Relaxed crystal structures

CaC2As2 (R3m), relaxed in r2SCAN:
{"group": "R3m", "cell": {"a": 4.332, "c": 53.182}, "sites": [["Ca", "3a", 0, 0, 0], ["Ca", "3a", 0, 0, 0.1106], ["Ca", "3a", 0, 0, 0.3887], ["C", "18c", 0, 0.3333, 0.222], ["As", "3a", 0, 0, 0.2932], ["As", "3a", 0, 0, 0.4841], ["As", "3a", 0, 0, 0.6258], ["As", "3a", 0, 0, 0.6969], ["As", "3a", 0, 0, 0.747], ["As", "3a", 0, 0, 0.8182]]}

CaC2As2 (Pmmm), relaxed in r2SCAN:
{"group": "Pmmm", "cell": {"a": 3.139, "b": 4.253, "c": 7.18}, "sites": [["Ca", "1a", 0, 0, 0], ["C", "2r", 0, 0.5, 0.4065], ["As", "2t", 0.5, 0.5, 0.2449]]}

CaC2As2 (P-1), relaxed in r2SCAN:
{"group": "P-1", "cell": {"a": 4.306, "b": 7.417, "c": 16.876, "alpha": 92.32, "beta": 91.49, "gamma": 90}, "sites": [["As", "2i", 0.1901, 0.1255, 0.0095], ["As", "2i", 0.1888, 0.6262, 0.0088], ["Ca", "2i", 0.7121, 0.134, 0.1394], ["Ca", "2i", 0.7118, 0.6411, 0.1389], ["As", "2i", 0.2186, 0.3932, 0.1965], ["As", "2i", 0.2185, 0.8928, 0.1993], ["As", "2i", 0.2279, 0.1523, 0.2951], ["As", "2i", 0.2274, 0.6516, 0.2955], ["Ca", "2i", 0.7328, 0.406, 0.3483], ["C", "2i", 0.0831, 0.0825, 0.4994], ["C", "2i", 0.0839, 0.416, 0.4991], ["C", "2i", 0.0842, 0.7514, 0.501], ["C", "2i", 0.4168, 0.0825, 0.4994], ["C", "2i", 0.4159, 0.416, 0.4991], ["C", "2i", 0.416, 0.7514, 0.501]]}

CaC2As2 (Pm), relaxed in r2SCAN:
{"group": "Pm", "cell": {"a": 4.305, "b": 7.418, "c": 33.216, "beta": 91.19}, "sites": [["Ca", "1a", 0.57, 0, 0.073], ["As", "1a", 0.0767, 0, 0.1315], ["As", "1b", 0.066, 0.5, 0.1219], ["As", "2c", 0.4397, 0.2608, 0.1397], ["Ca", "2c", 0.9505, 0.2521, 0.2028], ["As", "1a", 0.4623, 0, 0.2336], ["As", "1b", 0.4633, 0.5, 0.2339], ["As", "2c", 0.5424, 0.2501, 0.2842], ["Ca", "1a", 0.0549, 0, 0.3163], ["Ca", "1b", 0.0551, 0.5, 0.3166], ["As", "1a", 0.5731, 0, 0.3821], ["As", "1b", 0.5731, 0.5, 0.3824], ["As", "2c", 0.9525, 0.2498, 0.3914], ["Ca", "2c", 0.47, 0.25, 0.4567], ["As", "1a", 0.9851, 0, 0.4889], ["As", "1b", 0.9848, 0.5, 0.4889], ["As", "2c", 0.0722, 0.25, 0.539], ["Ca", "1a", 0.5874, 0, 0.5714], ["Ca", "1b", 0.5869, 0.5, 0.5712], ["As", "1a", 0.1044, 0, 0.6366], ["As", "1b", 0.1031, 0.5, 0.6363], ["As", "2c", 0.4829, 0.2504, 0.6456], ["Ca", "2c", 1.0036, 0.2535, 0.7119], ["As", "1a", 0.509, 0, 0.7407], ["As", "1b", 0.5086, 0.5, 0.7423], ["As", "2c", 0.5114, 0.2493, 0.7908], ["Ca", "1a", 1.0162, 0, 0.8182], ["C", "1a", 0.3646, 0, 0.8945], ["C", "1a", 0.6973, 0, 0.8945], ["C", "2c", 0.3649, 0.3342, 0.8953], ["C", "2c", 0.6972, 0.3342, 0.8953], ["C", "1b", 0.198, 0.5, 0.8955], ["C", "1b", 0.8642, 0.5, 0.8955], ["C", "2c", 0.1972, 0.1673, 0.8949], ["C", "2c", 0.8648, 0.1673, 0.8949], ["C", "1a", 0.8856, 0, 0.0003], ["C", "1a", 0.2181, 0, 0.0005], ["C", "2c", 0.8858, 0.3342, 0.0009], ["C", "2c", 0.2182, 0.3342, 0.0009], ["C", "1b", 0.7188, 0.5, 0.001], ["C", "1b", 0.3851, 0.5, 0.001], ["C", "2c", 0.7185, 0.1675, 0.0003], ["C", "2c", 0.3853, 0.1675, 0.0004]]}

CaC2As2 (P-1), relaxed in r2SCAN:
{"group": "P-1", "cell": {"a": 4.267, "b": 8.834, "c": 34.889, "alpha": 90.22, "beta": 89.85, "gamma": 104.32}, "sites": [["Ca", "2i", 0.8391, 0.2748, 0.0269], ["As", "2i", 0.1989, 0.0178, 0.0268], ["As", "2i", 0.5861, 0.5967, 0.027], ["Ca", "2i", 0.1608, 0.726, 0.0813], ["As", "2i", 0.8012, 0.9821, 0.0811], ["As", "2i", 0.4143, 0.4037, 0.0809], ["Ca", "2i", 0.8396, 0.2742, 0.1347], ["As", "2i", 0.1972, 0.0173, 0.1346], ["As", "2i", 0.586, 0.5978, 0.1346], ["Ca", "2i", 0.1521, 0.7206, 0.1909], ["As", "2i", 0.8024, 0.9776, 0.1894], ["As", "2i", 0.4165, 0.4048, 0.1885], ["Ca", "2i", 0.85, 0.2752, 0.2425], ["As", "2i", 0.1961, 0.0155, 0.2422], ["As", "2i", 0.5711, 0.588, 0.244], ["Ca", "2i", 0.136, 0.7079, 0.308], ["As", "2i", 0.8197, 0.9799, 0.2994], ["As", "2i", 0.4154, 0.384, 0.2964], ["Ca", "2i", 0.8791, 0.2879, 0.3588], ["As", "2i", 1.2408, 1.034, 0.3461], ["As", "2i", 0.5295, 0.5392, 0.3531], ["C", "2i", 0.0046, -0.0029, 0.4495], ["C", "2i", 0.3371, -0.003, 0.4495], ["C", "2i", 0.5756, 0.14, 0.449], ["C", "2i", 0.9089, 0.1398, 0.4489], ["C", "2i", 0.1473, 0.2832, 0.4487], ["C", "2i", 0.4806, 0.2831, 0.4488], ["C", "2i", 0.7188, 0.4263, 0.4494], ["C", "2i", 0.0519, 0.4262, 0.4493], ["C", "2i", 0.2907, 0.5693, 0.45], ["C", "2i", 0.6231, 0.5691, 0.4501], ["C", "2i", 0.8617, 0.7119, 0.4502], ["C", "2i", 0.1947, 0.7118, 0.4502], ["C", "2i", 0.4331, 0.8546, 0.45], ["C", "2i", 0.766, 0.8544, 0.45]]}

CaC2As2 (P-1), relaxed in r2SCAN:
{"group": "P-1", "cell": {"a": 4.247, "b": 7.424, "c": 36.234, "alpha": 91.44, "beta": 92.89, "gamma": 89.96}, "sites": [["As", "2i", 0.0266, 0.1277, 0.0233], ["As", "2i", 0.0266, 0.6282, 0.0231], ["Ca", "2i", 0.5413, 0.3811, 0.0528], ["Ca", "2i", 0.5398, 0.8824, 0.0526], ["As", "2i", 0.0756, 0.3872, 0.1127], ["As", "2i", 0.0725, 0.8923, 0.1126], ["As", "2i", 0.4627, 0.1389, 0.1219], ["As", "2i", 0.4572, 0.6408, 0.1198], ["Ca", "2i", 1.004, 0.1545, 0.1857], ["Ca", "2i", 0.9923, 0.6583, 0.1796], ["As", "2i", 0.5122, 0.4263, 0.2124], ["As", "2i", 0.5194, 0.8749, 0.2285], ["As", "2i", 0.531, 0.1839, 0.2554], ["As", "2i", 0.5511, 0.7334, 0.3069], ["Ca", "2i", 0.0371, 0.4868, 0.2744], ["Ca", "2i", 0.0468, 0.9875, 0.296], ["As", "2i", 0.5691, 0.4868, 0.3492], ["As", "2i", 1.0694, 0.3124, 0.3488], ["C", "2i", -0.1032, -0.0888, 0.451], ["C", "2i", -0.103, 0.2445, 0.4514], ["C", "2i", -0.1032, 0.5778, 0.4512], ["C", "2i", 0.2305, -0.0888, 0.4511], ["C", "2i", 0.2306, 0.2445, 0.4514], ["C", "2i", 0.2306, 0.5778, 0.4512], ["C", "2i", 0.3968, 0.0779, 0.4512], ["C", "2i", 0.3969, 0.4111, 0.4514], ["C", "2i", 0.3968, 0.7445, 0.451], ["C", "2i", 0.7306, 0.0779, 0.4512], ["C", "2i", 0.7306, 0.4111, 0.4514], ["C", "2i", 0.7305, 0.7445, 0.4511]]}

CaC2As2 (P-1), no spin, relaxed in r2SCAN:
{"group": "P-1", "cell": {"a": 4.247, "b": 7.424, "c": 36.234, "alpha": 89.69, "beta": 86.77, "gamma": 89.96}, "sites": [["As", "2i", 0.0059, 0.1241, 0.0233], ["As", "2i", 0.006, 0.6248, 0.0231], ["Ca", "2i", 0.4938, 0.3732, 0.0528], ["Ca", "2i", 0.4924, 0.8745, 0.0526], ["As", "2i", -0.0267, 0.3703, 0.1126], ["As", "2i", -0.0297, 0.8754, 0.1126], ["As", "2i", 0.3522, 0.1207, 0.1218], ["As", "2i", 0.3485, 0.6229, 0.1198], ["Ca", "2i", 0.8352, 0.1267, 0.1857], ["Ca", "2i", 0.8291, 0.6314, 0.1796], ["As", "2i", 0.3191, 0.3946, 0.2124], ["As", "2i", 0.3118, 0.8407, 0.2285], ["As", "2i", 0.2987, 0.1457, 0.2554], ["As", "2i", 0.2717, 0.6872, 0.3069], ["Ca", "2i", 0.7874, 0.4455, 0.2744], ["Ca", "2i", 0.7775, 0.943, 0.296], ["As", "2i", 0.2512, 0.4345, 0.3492], ["As", "2i", 0.7521, 0.26, 0.3488], ["C", "2i", 0.0222, 0.0012, 0.4513], ["C", "2i", 0.0221, 0.3345, 0.4514], ["C", "2i", 0.0222, 0.6679, 0.4511], ["C", "2i", 0.3559, 0.0013, 0.4512], ["C", "2i", 0.3558, 0.3345, 0.4514], ["C", "2i", 0.356, 0.6679, 0.4511], ["C", "2i", 0.5221, 0.1678, 0.4515], ["C", "2i", 0.5222, 0.5012, 0.4512], ["C", "2i", 0.5222, 0.8346, 0.4511], ["C", "2i", 0.8558, 0.1679, 0.4515], ["C", "2i", 0.8559, 0.5012, 0.4512], ["C", "2i", 0.856, 0.8346, 0.4511]]}

CaC2As2 (P-1), relaxed in r2SCAN:
{"group": "P-1", "cell": {"a": 4.307, "b": 7.395, "c": 33.638, "alpha": 89.99, "beta": 90.66, "gamma": 90}, "sites": [["Ca", "2i", 0.907, 0.2499, 0.0137], ["As", "2i", 0.4053, 0.0079, 0.0485], ["As", "2i", 0.405, 0.4921, 0.0484], ["As", "2i", 0.2595, 0.25, 0.0966], ["As", "2i", 0.2775, 0.7499, 0.0935], ["Ca", "2i", 0.7679, -0.002, 0.1268], ["Ca", "2i", 0.7676, 0.5018, 0.1266], ["As", "2i", 0.2839, -0.0009, 0.1921], ["As", "2i", 0.2829, 0.5007, 0.1917], ["As", "2i", 0.66, 0.2502, 0.2011], ["As", "2i", 0.6617, 0.7495, 0.2016], ["Ca", "2i", 0.1745, 0.2534, 0.2662], ["Ca", "2i", 0.1751, 0.7464, 0.2665], ["As", "2i", 0.678, -0.0001, 0.2953], ["As", "2i", 0.6777, 0.4999, 0.2965], ["As", "2i", 0.6843, 0.2499, 0.3448], ["As", "2i", 0.6847, 0.7499, 0.3448], ["Ca", "2i", 0.1867, 0, 0.3716], ["C", "2i", 0.527, -0.0003, 0.4472], ["C", "2i", 0.5273, 0.3339, 0.448], ["C", "2i", 0.5273, 0.6656, 0.448], ["C", "2i", 0.8598, -0.0003, 0.4472], ["C", "2i", 0.8595, 0.3339, 0.448], ["C", "2i", 0.8595, 0.6656, 0.448], ["C", "2i", 0.0271, 0.167, 0.4476], ["C", "2i", 0.0266, 0.4997, 0.4483], ["C", "2i", 0.0271, 0.8325, 0.4476], ["C", "2i", 0.3597, 0.167, 0.4477], ["C", "2i", 0.3602, 0.4997, 0.4483], ["C", "2i", 0.3597, 0.8325, 0.4477]]}

CaAs2 (C2/m), relaxed in r2SCAN:
{"group": "C2/m", "cell": {"a": 9.646, "b": 3.913, "c": 4.257, "beta": 109.91}, "sites": [["Ca", "2a", 0, 0, 0], ["As", "4i", 0.2411, 0, 0.6816]]}

CaAs2 (P21/m), relaxed in r2SCAN:
{"group": "P2_1/m", "cell": {"a": 4.445, "b": 3.762, "c": 8.592, "beta": 105.08}, "sites": [["Ca", "2e", 0.8315, 0.25, 0.2764], ["As", "2e", 0.1912, 0.25, 0.0199], ["As", "2e", 0.592, 0.25, 0.6002]]}

CaC2As2 (Pm), relaxed in r2SCAN+rVV10:
{"group": "Pm", "cell": {"a": 4.289, "b": 7.42, "c": 32.854, "beta": 91}, "sites": [["Ca", "1a", 0.65, 0, 0.077], ["As", "2c", 0.1542, 0.251, 0.1036], ["As", "1a", 0.1583, 0, 0.154], ["As", "1b", 0.1586, 0.5, 0.153], ["Ca", "2c", 0.6627, 0.2535, 0.1821], ["As", "2c", 0.1832, 0.2501, 0.2495], ["As", "1a", 0.5656, 0, 0.2574], ["As", "1b", 0.5667, 0.5, 0.2576], ["Ca", "1a", 0.0741, 0, 0.3227], ["Ca", "1b", 0.0752, 0.5, 0.3227], ["As", "1a", 0.5841, 0, 0.3882], ["As", "1b", 0.5844, 0.5, 0.3882], ["As", "2c", -0.0324, 0.2499, 0.3963], ["Ca", "2c", 0.4841, 0.25, 0.4627], ["As", "1a", -0.0038, 0, 0.494], ["As", "1b", -0.004, 0.5, 0.494], ["As", "2c", 0.0787, 0.25, 0.5447], ["Ca", "1a", 0.5917, 0, 0.5763], ["Ca", "1b", 0.5913, 0.5, 0.5762], ["As", "1a", 0.1063, 0, 0.642], ["As", "1b", 0.1052, 0.5, 0.6417], ["As", "2c", 0.4863, 0.2503, 0.6511], ["Ca", "2c", 0.0043, 0.2535, 0.7178], ["As", "1a", 0.509, 0, 0.7462], ["As", "1b", 0.5086, 0.5, 0.7472], ["As", "2c", 0.5107, 0.2509, 0.7966], ["Ca", "1a", 0.0148, 0, 0.8233], ["C", "1a", 0.3604, 0, 0.8991], ["C", "1a", 0.6934, 0, 0.8991], ["C", "2c", 0.3606, 0.3342, 0.8995], ["C", "2c", 0.6931, 0.3342, 0.8995], ["C", "1b", 0.1939, 0.5, 0.8996], ["C", "1b", 0.8598, 0.5, 0.8996], ["C", "2c", 0.1932, 0.1673, 0.8994], ["C", "2c", 0.8605, 0.1673, 0.8994], ["C", "1a", 0.971, 0, 0.0011], ["C", "1a", 0.304, 0, 0.0011], ["C", "2c", 0.9713, 0.3342, 1.0006], ["C", "2c", 0.3038, 0.3342, 1.0007], ["C", "1b", 0.8046, 0.5, 1.0006], ["C", "1b", 0.4706, 0.5, 1.0006], ["C", "2c", 0.8039, 0.1673, 1.0008], ["C", "2c", 0.4712, 0.1673, 1.0008]]}

CaC2As2 (P-1), relaxed in r2SCAN+rVV10:
{"group": "P-1", "cell": {"a": 4.259, "b": 8.819, "c": 34.237, "alpha": 90.25, "beta": 89.3, "gamma": 104.32}, "sites": [["Ca", "2i", 0.8372, 0.2748, 0.0273], ["As", "2i", 0.1978, 0.0176, 0.0271], ["As", "2i", 0.5847, 0.5969, 0.0273], ["Ca", "2i", 0.1544, 0.7254, 0.0824], ["As", "2i", 0.7939, 0.9817, 0.0823], ["As", "2i", 0.4074, 0.4028, 0.082], ["Ca", "2i", 0.8294, 0.2736, 0.1366], ["As", "2i", 0.1878, 0.0165, 0.1365], ["As", "2i", 0.5761, 0.5976, 0.1364], ["Ca", "2i", 0.1367, 0.7194, 0.1934], ["As", "2i", 0.7864, 0.9765, 0.1922], ["As", "2i", 0.4016, 0.4037, 0.1911], ["Ca", "2i", 0.8315, 0.2741, 0.246], ["As", "2i", 0.1779, 0.0139, 0.2458], ["As", "2i", 0.5525, 0.5872, 0.2474], ["Ca", "2i", 0.1121, 0.7067, 0.3115], ["As", "2i", 0.7935, 0.9791, 0.3039], ["As", "2i", 0.3925, 0.382, 0.3006], ["Ca", "2i", 0.8543, 0.2886, 0.3655], ["As", "2i", 0.217, 0.0331, 0.3508], ["As", "2i", 0.5045, 0.5396, 0.3578], ["C", "2i", 0.0068, 0.9984, 0.4511], ["C", "2i", 0.3392, 0.9983, 0.4511], ["C", "2i", 0.5779, 0.1414, 0.4505], ["C", "2i", 0.9112, 0.1413, 0.4504], ["C", "2i", 0.1495, 0.2846, 0.4503], ["C", "2i", 0.4829, 0.2845, 0.4504], ["C", "2i", 0.7211, 0.4278, 0.4512], ["C", "2i", 0.0542, 0.4277, 0.4511], ["C", "2i", 0.293, 0.5709, 0.4519], ["C", "2i", 0.6252, 0.5707, 0.452], ["C", "2i", 0.8639, 0.7134, 0.452], ["C", "2i", 0.1968, 0.7132, 0.452], ["C", "2i", 0.4353, 0.856, 0.4516], ["C", "2i", 0.7682, 0.8558, 0.4517]]}
